Relaxed crystal structures

Na6CoF8 (Fm-3m), relaxed in HSE06:
{"group": "Fm-3m", "cell": {"a": 9.26}, "sites": [["Na", "24d", 0, 0.25, 0.25], ["Co", "4a", 0, 0, 0], ["F", "8c", 0.25, 0.25, 0.25], ["F", "24e", 0.2212, 0, 0]]}

Na2NiVF7 (Imma), relaxed in HSE06:
{"group": "Imma", "cell": {"a": 7.247, "b": 10.32, "c": 7.489}, "sites": [["Na", "4a", 0, 0, 0], ["Na", "4c", 0.25, 0.25, 0.25], ["Ni", "4d", 0.25, 0.25, 0.75], ["V", "4b", 0, 0, 0.5], ["F", "4e", 0, 0.25, 0.8509], ["F", "8h", 0, 0.0909, 0.2711], ["F", "16j", 0.1985, 0.1163, 0.5629]]}

Na2FeF5 (C2/c), relaxed in HSE06:
{"group": "C2/c", "cell": {"a": 11.55, "b": 5.454, "c": 7.478, "beta": 112.9}, "sites": [["Na", "8f", 0.1411, 0.498, 0.2586], ["Fe", "4a", 0, 0, 0], ["F", "4e", 0, 0.8569, 0.25], ["F", "8f", 0.0721, 0.3026, 0.4643], ["F", "8f", 0.1631, 0.1357, 0.1318]]}

Na2NiCrF7 (Imma), relaxed in HSE06:
{"group": "Imma", "cell": {"a": 7.195, "b": 10.259, "c": 7.453}, "sites": [["Na", "4a", 0, 0, 0], ["Na", "4c", 0.25, 0.25, 0.25], ["Ni", "4d", 0.25, 0.25, 0.75], ["Cr", "4b", 0, 0, 0.5], ["F", "4e", 0, 0.25, 0.8558], ["F", "8h", 0, 0.089, 0.2727], ["F", "16j", 0.1964, 0.1152, 0.5632]]}

Na2CuF4 (P21/c), relaxed in HSE06:
{"group": "P2_1/c", "cell": {"a": 3.298, "b": 9.373, "c": 5.627, "beta": 93.1}, "sites": [["Na", "4e", 0.4841, 0.1815, 0.5792], ["Cu", "2a", 0, 0, 0], ["F", "4e", 0.0087, 0.689, 0.6259], ["F", "4e", 0.4256, 0.0488, 0.2346]]}

Na2ZnF4 (Pbam), relaxed in HSE06:
{"group": "Pbam", "cell": {"a": 5.594, "b": 9.649, "c": 3.186}, "sites": [["Na", "4h", 0.07, 0.3188, 0.5], ["Zn", "2a", 0, 0, 0], ["F", "4h", 0.2304, 0.0449, 0.5], ["F", "4g", 0.3675, 0.3092, 0]]}

Na2NiF4 (Pbam), relaxed in HSE06:
{"group": "Pbam", "cell": {"a": 5.563, "b": 9.662, "c": 3.138}, "sites": [["Na", "4h", 0.0693, 0.3189, 0.5], ["Ni", "2a", 0, 0, 0], ["F", "4h", 0.2269, 0.044, 0.5], ["F", "4g", 0.3681, 0.3101, 0]]}
